Relaxed structures: SrCo4O8

One point defect at a time was put into SrCo4O8: O vacancy (site 1 of 2); O vacancy (site 2 of 2); Co vacancy (site 1 of 2). The perfect cell has 26 atoms. Its lattice was held, and the atoms relaxed.

A neutral O vacancy (site 1 of 2) in SrCo4O8 (R-3m), 26-atom cell, spin-polarized, relaxed in r2SCAN:
{"group": "R3m", "cell": {"a": 5.585, "c": 35.066}, "sites": [["Co", "3a", 0, 0, 0.2493], ["Co", "3a", 0, 0, 0.75], ["Co", "9b", 0.0001, 0.5, 0.7501], ["Co", "9b", 0.0027, 0.5014, 0.2508], ["O", "3a", 0, 0, 0.1101], ["O", "3a", 0, 0, 0.3901], ["O", "3a", 0, 0, 0.6119], ["O", "9b", 0, 0.5, 0.389], ["O", "9b", 0.0064, 0.5032, 0.6101], ["O", "9b", 0.167, 0.334, 0.4445], ["O", "9b", 0.1683, 0.3366, 0.2218], ["Sr", "3a", 0, 0, 0.0006], ["Sr", "3a", 0, 0, 0.4993]]}

A neutral O vacancy (site 1 of 2) in SrCo4O8 (R-3m), 26-atom cell, spin-polarized, relaxed in PBEsol:
{"group": "R3m", "cell": {"a": 5.589, "c": 34.547}, "sites": [["Co", "3a", 0, 0, 0.25], ["Co", "3a", 0, 0, 0.7507], ["Co", "9b", 0, 0.5, 0.2499], ["Co", "9b", 0.167, 0.334, 0.0824], ["O", "3a", 0, 0, 0.3881], ["O", "3a", 0, 0, 0.6102], ["O", "3a", 0, 0, 0.8897], ["O", "9b", 0.0012, 0.5006, 0.8887], ["O", "9b", 0.1667, 0.3334, 0.445], ["O", "9b", 0.167, 0.334, 0.9445], ["O", "9b", 0.1693, 0.3385, 0.7232], ["Sr", "3a", 0, 0, 0.5003], ["Sr", "3a", 0, 0, 0.9993]]}

A neutral O vacancy (site 2 of 2) in SrCo4O8 (R-3m), 26-atom cell, spin-polarized, relaxed in r2SCAN:
25
Lattice="-2.7925 4.8368 0 2.7925 4.8368 0 0 -3.2245 -11.6888" pbc="T T T"
Sr -2.758 1.592 -11.654
O -0.053 -1.585 -9.743
O -1.441 0.832 -9.733
O 1.346 0.838 -9.743
O -0.053 3.255 -9.702
Co -0.054 0.031 -8.768
Co -1.449 2.448 -8.769
Co 1.344 2.449 -8.767
Co -0.052 4.868 -8.769
O -0.052 1.645 -7.79
O -1.459 4.067 -7.8
O 1.342 4.059 -7.79
O -0.052 6.479 -7.827
Sr -0.179 3.328 -5.907
O 0.066 -0.038 -3.865
O -1.33 2.376 -3.91
O 0.07 4.801 -3.91
Co 0.077 1.565 -2.877
Co -1.328 3.991 -2.929
Co 1.475 3.988 -2.877
Co 0.073 6.407 -2.915
O 0.104 3.164 -2.021
O -1.332 5.62 -1.961
O 0.052 8.017 -1.961
O 1.451 5.611 -1.913

A neutral O vacancy (site 2 of 2) in SrCo4O8 (R-3m), 26-atom cell, spin-polarized, relaxed in PBEsol:
25
Lattice="-2.7944 4.84 0 2.7944 4.84 0 0 -3.2267 -11.5156" pbc="T T T"
Sr -2.79 1.611 -11.499
O -0.039 -1.59 -9.601
O -1.429 0.825 -9.596
O 1.357 0.829 -9.601
O -0.039 3.249 -9.565
Co -0.04 0.023 -8.637
Co -1.436 2.441 -8.637
Co 1.359 2.442 -8.635
Co -0.038 4.863 -8.637
O -0.039 1.634 -7.67
O -1.446 4.061 -7.678
O 1.36 4.056 -7.67
O -0.038 6.475 -7.703
Sr -0.136 3.305 -5.791
O 0.066 -0.038 -3.825
O -1.353 2.391 -3.849
O 0.047 4.816 -3.849
Co 0.077 1.589 -2.857
Co -1.343 4.002 -2.88
Co 1.457 3.979 -2.857
Co 0.036 6.433 -2.843
O 0.084 3.178 -1.98
O -1.345 5.642 -1.933
O 1.445 5.619 -1.897
O 0.03 8.024 -1.933

A neutral Co vacancy (site 1 of 2) in SrCo4O8 (R-3m), 26-atom cell, spin-polarized, relaxed in r2SCAN:
{"group": "R-3m", "cell": {"a": 5.585, "c": 35.066}, "sites": [["Co", "3a", 0, 0, 0], ["Co", "9d", 0, 0.5, 0.5], ["Co", "9e", 0, 0.5, 0], ["O", "6c", 0, 0, 0.1387], ["O", "6c", 0, 0, 0.36], ["O", "18h", 0.001, 0.5005, 0.6392], ["O", "18h", 0.0298, 0.5149, 0.8611], ["Sr", "6c", 0, 0, 0.2509]]}

A neutral Co vacancy (site 1 of 2) in SrCo4O8 (R-3m), 26-atom cell, spin-polarized, relaxed in PBEsol:
{"group": "R-3m", "cell": {"a": 5.589, "c": 34.547}, "sites": [["Co", "3b", 0, 0, 0.5], ["Co", "9d", 0, 0.5, 0.5], ["Co", "9e", 0, 0.5, 0], ["O", "6c", 0, 0, 0.1398], ["O", "6c", 0, 0, 0.3613], ["O", "18h", 0.0012, 0.5006, 0.1391], ["O", "18h", 0.0274, 0.5137, 0.3613], ["Sr", "6c", 0, 0, 0.2502]]}
